Relaxed structures from a DFT study of interstitial H in amorphous In-Zn oxide (In:Zn = 1:5)

They can include metastable forms and reference structures, such as a clean host or a free molecule. Learned potentials proposed many of the starting structures, and made any amorphous part.

A periodic cell (In12O78Zn60), relaxed in r2SCAN:
150
Lattice="12.2385 0 0 0 12.2385 0 0 0 12.2385" pbc="T T T"
Zn 7.601 3.37 0.019
Zn 6.128 6.479 0.029
O 9.272 10.096 0.039
O 11.324 3.071 0.14
O 2.084 1.673 0.187
Zn 10.191 4.833 0.32
O 11.884 8.692 0.312
Zn 0.797 6.555 0.43
Zn 1.13 0.026 0.602
Zn 6.326 0.232 0.655
Zn 4.109 2.036 0.711
Zn 0.904 3.121 0.7
O 1.898 4.853 0.712
In 10.075 1.54 0.918
O 6.435 2.132 0.885
O 11.385 12.08 1.06
O 8.955 3.695 1.401
O 4.487 0.205 1.481
O 11.416 5.927 1.546
Zn 3.638 10.663 1.528
Zn 0.991 9.298 1.614
O 6.843 10.753 1.689
Zn 10.861 7.857 1.829
In 3.982 7.21 1.914
O 1.88 7.524 1.867
Zn 8.741 10.144 1.894
O 1.808 10.974 1.906
O 5.989 6.256 2.037
O 8.934 8.122 1.962
O 4.228 3.08 2.441
Zn 2.644 4.199 2.481
Zn 7.357 2.097 2.572
Zn 5.558 4.443 2.647
O 0.967 3.206 2.721
O 4.387 9.098 2.742
O 9.072 1.221 2.785
Zn 11.837 4.588 2.933
Zn 7.548 7.162 2.901
Zn 11.291 11.25 2.857
O 11.735 9.309 2.981
Zn 8.875 4.512 3.053
Zn 4.4 1.101 3.222
O 3.493 5.741 3.499
Zn 1.607 6.713 3.624
In 6.077 10.367 3.585
O 9.39 10.686 3.654
O 6.315 0.883 3.846
O 7.033 3.784 3.771
Zn 1.033 1.692 3.94
O 11.688 0.569 4.041
O 10.408 3.902 4.117
Zn 10.318 2.022 4.173
O 8.679 6.099 4.16
O 7.065 8.589 4.159
Zn 8.332 0.023 4.35
O 2.862 0.963 4.37
O 0.231 5.709 4.489
Zn 3.611 9.046 4.575
Zn 0.197 9.032 4.729
O 4.399 10.864 4.78
O 1.944 8.146 4.916
Zn 6.238 2.333 5.086
Zn 10.557 6.007 5.073
In 9.117 9.143 5.088
Zn 2.482 11.482 5.122
Zn 4.355 5.151 5.266
O 10.89 7.968 5.526
O 0.711 10.746 5.518
O 7.185 11.07 5.473
O 9.504 0.974 5.669
O 1.143 2.574 5.694
O 4.676 3.276 5.677
In 7.762 4.846 5.67
Zn 3.043 2.357 5.825
Zn 0.945 4.497 5.806
Zn 6.259 7.867 5.808
In 11.197 11.967 6.003
O 6.02 5.942 6.126
Zn 5.46 11.725 6.208
O 4.323 8.207 6.271
O 2.771 5.216 6.437
O 7.46 2.946 6.535
Zn 2.541 7.14 6.511
O 9.495 5.467 6.725
O 7.911 8.435 6.728
O 9.919 10.428 6.761
O 3 11.073 7.164
O 5.193 1.02 7.324
Zn 8.736 1.578 7.328
Zn 11.795 7.977 7.268
O 0.064 4.187 7.505
In 7.872 10.537 7.508
Zn 1.136 10.841 7.517
O 0.096 0.313 7.679
Zn 0.585 2.251 7.7
Zn 5.862 2.857 7.691
Zn 8.95 7.102 7.744
O 1.215 7.128 7.9
Zn 3.369 0.531 7.978
Zn 3.268 4.22 8.046
Zn 10.372 4.27 7.962
In 4.189 9.395 8.006
O 5.784 10.699 8.034
O 2.645 2.307 8.056
Zn 5.798 6.19 8.201
O 0.13 9.555 8.389
O 8.018 0.153 8.602
O 9.881 2.508 8.586
O 5.111 4.444 8.559
O 10.475 7.731 8.722
Zn 10.423 9.755 8.793
O 7.592 6.469 8.979
In 0.742 5.436 9.086
O 5.2 7.85 9.153
In 5.891 0.236 9.351
O 8.362 9.652 9.388
O 6.53 2.245 9.578
Zn 1.153 8.442 9.596
O 2.892 9.275 9.646
Zn 12.148 0.122 9.735
O 11.062 4.99 9.749
Zn 7.07 8.265 9.727
O 0.385 2.031 9.821
O 2.39 4.464 9.812
O 3.732 0.332 9.93
Zn 8.461 2.127 9.939
O 10.681 11.174 10.123
In 2.45 2.18 10.338
Zn 11.02 3.094 10.372
Zn 5.554 3.731 10.358
Zn 8.308 5.405 10.368
Zn 10.911 6.899 10.44
O 0.67 6.92 10.706
In 8.652 11.375 10.683
Zn 4.062 8.191 10.826
Zn 2.915 10.956 10.787
O 9.034 3.739 10.935
O 1.048 11.364 11.068
O 6.535 11.528 11.163
O 4.05 3.181 11.393
O 6.64 4.894 11.438
Zn 3.2 5.001 11.527
O 8.868 1.029 11.56
O 9.448 6.511 11.615
O 6.831 8.204 11.721
Zn 11.329 10.442 11.885
O 4.109 9.836 12.02
O 4.115 6.689 12.059
Zn 8.779 8.202 12.202
Zn 6.051 9.907 12.226
